Relaxed surfaces of SnInTi4Cr2 (P-4m2)

Miller indices refer to the conventional cell with roughly a = 4.7 Å, c = 6.6 Å. A slab's termination, or an adsorbate's site, needn't be the most stable one. Unless it was free, the lattice is the bulk crystal's, which may come from another functional.

A (100) slab (6 Cr, 3 In, 3 Sn and 12 Ti atoms, net moment 2.8 μB), relaxed in r2SCAN with the first 8 atoms held:
24
Lattice="4.6228 0 0 0 6.5279 0 0 0 26.2569" pbc="T T F"
Sn 0 0 11.973
Ti 2.311 1.642 11.973
Ti 0 3.264 11.973
Cr 2.311 4.91 11.973
Ti 2.311 0 14.284
Cr 0 1.618 14.284
In 2.311 3.264 14.284
Ti 0 4.886 14.284
Sn 0 0.033 7.239
Ti 2.311 1.688 7.332
Ti 0 3.29 7.452
Cr 2.311 4.961 7.499
Ti 0 4.915 9.627
Ti 2.311 0.056 9.661
Cr 0 1.639 9.665
In 2.311 3.254 9.692
Ti 2.311 1.67 16.647
Ti 0 3.339 16.592
Cr 2.311 4.925 16.597
Sn 0 6.513 16.565
Cr 0 1.682 18.735
Ti 2.311 0.04 18.806
Ti 0 4.936 18.933
In 2.311 3.312 19.033

A (001) slab (8 Cr, 4 In, 4 Sn and 16 Ti atoms, net moment 5.1 μB), relaxed in r2SCAN with the first 12 atoms held:
32
Lattice="4.6228 0 0 0 9.2456 0 0 0 27.7794" pbc="T T F"
Sn 0 0 12.26
Ti 2.311 2.311 12.26
Sn 0 4.623 12.26
Ti 2.311 6.934 12.26
Ti 2.311 0 13.902
Cr 0 2.311 13.878
Ti 2.311 4.623 13.902
Cr 0 6.934 13.878
Ti 0 0 15.524
In 2.311 2.311 15.524
Ti 0 4.623 15.524
In 2.311 6.934 15.524
In 2.311 0.164 7.353
Cr 0 1.986 7.604
Ti 2.311 2.546 8.943
In 2.311 6.888 8.919
Ti 0 4.615 9.047
Ti 0 9.045 9.03
Ti 0 2.295 10.473
Cr 2.311 0.115 10.619
Cr 2.311 4.573 10.643
Ti 0 6.898 10.612
Cr 2.311 4.563 17.029
Ti 0 2.375 17.089
Cr 2.311 9.214 17.249
Ti 0 7.112 17.379
Ti 2.311 2.446 18.709
Sn 0 4.512 18.832
Ti 2.311 6.327 18.805
Sn 0 0.423 18.998
Ti 2.311 8.568 19.907
Cr 0 7.022 20.103

A (112) slab (10 Cr, 5 In, 5 Sn and 20 Ti atoms, net moment 4.7 μB), relaxed in r2SCAN:
40
Lattice="6.5376 0 0 0 9.2387 0 0 0 23.9585" pbc="T T F"
In 6.517 9.235 7.222
Ti 4.862 2.301 7.346
Sn 6.532 4.601 7.259
Ti 4.883 6.917 7.337
Ti 3.263 9.227 7.445
Cr 1.614 2.303 7.541
Ti 3.258 4.608 7.47
Cr 1.607 6.912 7.509
Ti 1.647 4.612 9.645
Ti 1.625 9.225 9.61
Sn 3.308 2.294 9.719
Ti 6.513 2.31 9.665
Cr 4.902 4.599 9.673
In 3.311 6.924 9.703
Ti 6.506 6.907 9.662
Cr 4.918 9.237 9.672
Cr 1.648 2.288 11.976
Ti 4.952 2.296 11.988
In 0.031 4.606 11.979
Ti 3.282 4.606 11.979
Cr 1.648 6.923 11.983
Ti 4.952 6.915 11.97
Sn 0.039 9.225 11.979
Ti 3.279 9.225 11.979
Sn 3.308 6.918 14.239
In 3.311 2.288 14.256
Ti 6.506 2.304 14.296
Ti 1.647 4.599 14.313
Cr 4.902 4.612 14.285
Ti 6.513 6.902 14.294
Ti 1.625 9.225 14.349
Cr 4.918 9.213 14.286
Cr 1.607 2.299 16.45
Cr 1.614 6.908 16.417
Ti 3.258 4.603 16.489
Ti 3.263 9.223 16.514
Ti 4.883 2.295 16.621
Ti 4.862 6.91 16.613
Sn 6.532 4.61 16.7
In 6.517 9.215 16.737

A (113) slab (24 Cr, 12 In, 12 Sn and 48 Ti atoms, net moment 14.9 μB), relaxed in r2SCAN:
96
Lattice="6.5376 0 0 0 23.5609 0 0 0 25.568" pbc="T T F"
Sn 6.491 23.465 7.426
Ti 3.376 23.434 7.577
Ti 4.887 2.164 7.831
Ti 1.694 13.835 7.946
Cr 1.626 2.158 7.96
Cr 4.822 13.993 8.037
In 6.502 4.514 8.109
In 3.185 16.275 8.092
Ti 3.256 4.499 8.321
Ti 0.057 16.134 8.37
Ti 1.564 18.553 8.644
Ti 4.884 6.802 8.657
Cr 1.583 6.754 8.835
Cr 4.906 18.47 8.794
Sn 3.302 20.797 9.008
Sn 0.012 9.106 9.061
Ti 6.501 20.906 9.075
Ti 3.235 9.031 9.246
Ti 4.837 11.351 9.462
Cr 1.719 11.359 9.611
Ti 1.661 23.047 9.637
Cr 4.865 23.074 9.766
In 3.286 1.787 10.145
Ti 6.5 1.779 10.109
In 0.011 13.561 10.186
Ti 3.264 13.599 10.177
Ti 1.621 4.071 10.442
Cr 4.899 4.073 10.507
Cr 1.652 15.84 10.543
Ti 4.88 15.865 10.471
Ti 6.499 6.356 10.923
Ti 3.241 18.137 10.915
Sn 3.296 6.329 10.954
Sn 0.041 18.098 10.974
Cr 1.637 20.385 11.339
Ti 4.946 20.411 11.32
Ti 1.65 8.616 11.404
Cr 4.902 8.583 11.425
Ti 6.503 10.87 11.827
In 3.321 10.857 11.875
Ti 3.282 22.632 11.95
In 0.049 22.638 11.961
Ti 4.944 1.339 12.358
Cr 1.643 1.356 12.389
Ti 1.667 13.102 12.396
Cr 4.906 13.126 12.413
Sn 0.024 3.623 12.759
Ti 3.271 3.624 12.768
Ti 0.003 15.391 12.8
Sn 3.293 15.392 12.809
Cr 1.638 5.889 13.155
Ti 4.936 5.913 13.172
Ti 1.676 17.676 13.21
Cr 4.912 17.659 13.179
Ti 0.013 19.944 13.618
In 3.318 19.938 13.607
Ti 3.234 8.145 13.741
In 0.053 8.158 13.693
Cr 1.634 10.432 14.143
Ti 4.919 10.399 14.164
Ti 1.677 22.165 14.248
Cr 4.906 22.191 14.229
Sn 3.309 0.917 14.594
Sn 0.027 12.686 14.614
Ti 3.23 12.659 14.645
Ti 6.51 0.878 14.653
Cr 4.92 3.175 15.025
Ti 1.611 3.15 15.097
Cr 1.63 14.942 15.061
Ti 4.89 14.944 15.126
Ti 6.533 5.416 15.391
In 3.28 5.454 15.383
In 0.017 17.228 15.423
Ti 3.231 17.236 15.459
Cr 1.596 19.502 15.802
Ti 4.929 19.529 15.931
Cr 4.987 7.656 15.957
Ti 1.569 7.664 16.106
Ti 6.504 9.984 16.322
Sn 3.281 9.909 16.507
Ti 3.232 21.67 16.493
Sn 0.033 21.779 16.56
Cr 4.852 12.261 16.733
Cr 1.637 0.545 16.774
Ti 4.833 0.462 16.924
Ti 1.615 12.213 16.911
Ti 3.326 2.881 17.198
Ti 6.525 14.516 17.247
In 6.454 2.74 17.476
Cr 1.554 5.022 17.531
In 3.233 14.501 17.459
Ti 4.963 5.18 17.622
Cr 4.895 16.857 17.608
Ti 1.618 16.851 17.737
Ti 0.108 19.142 17.991
Sn 3.223 19.111 18.142

A (111) slab (16 Cr, 8 In, 8 Sn and 32 Ti atoms, net moment 10.2 μB), relaxed in r2SCAN:
64
Lattice="6.5376 0 0 0 14.6011 0 0 0 26.3913" pbc="T T F"
Sn 6.483 0.089 7.408
Ti 3.363 0.1 7.55
Ti 4.898 12.473 8.085
Ti 1.673 5.306 8.239
Cr 1.606 12.517 8.227
Cr 4.863 5.179 8.314
In 3.244 2.934 8.633
In 0 10.162 8.636
Ti 0.001 2.919 8.77
Ti 3.219 10.243 8.837
Ti 4.841 7.997 9.361
Ti 1.659 0.786 9.523
Cr 1.699 7.964 9.499
Cr 4.847 0.774 9.655
Sn 3.286 13.158 10.314
Ti 6.493 13.167 10.287
Ti 3.266 5.834 10.371
Sn 6.53 5.892 10.412
Ti 4.921 3.598 10.943
Ti 1.609 10.938 10.929
Cr 1.643 3.66 10.976
Cr 4.914 10.959 10.963
Ti 6.5 8.734 11.637
In 3.3 8.763 11.658
In 0.039 1.461 11.757
Ti 3.278 1.466 11.772
Cr 1.643 13.848 12.467
Ti 4.937 13.867 12.462
Ti 1.666 6.617 12.551
Cr 4.889 6.595 12.56
Ti 0.002 4.386 13.214
Sn 3.29 4.379 13.194
Sn 0.021 11.669 13.197
Ti 3.271 11.662 13.178
Ti 4.935 9.431 13.84
Cr 1.621 9.453 13.831
Ti 1.668 2.181 13.929
Cr 4.912 2.199 13.924
Ti 0.009 14.582 14.619
In 3.308 14.586 14.634
In 0.031 7.284 14.733
Ti 3.231 7.313 14.755
Cr 1.645 5.088 15.428
Ti 1.653 12.449 15.449
Cr 4.911 12.387 15.416
Ti 4.878 5.11 15.462
Sn 3.262 10.155 15.979
Ti 6.535 10.213 16.021
Sn 0.017 2.89 16.077
Ti 3.224 2.88 16.105
Cr 1.578 0.672 16.736
Ti 4.928 0.66 16.868
Cr 4.968 8.083 16.892
Ti 1.572 8.051 17.03
Ti 6.488 5.804 17.554
Ti 3.27 13.128 17.622
In 3.269 5.885 17.756
In 6.513 13.113 17.758
Cr 1.594 10.868 18.077
Cr 4.875 3.53 18.164
Ti 4.942 10.741 18.152
Ti 1.629 3.574 18.307
Ti 0.094 1.346 18.842
Sn 3.214 1.357 18.983
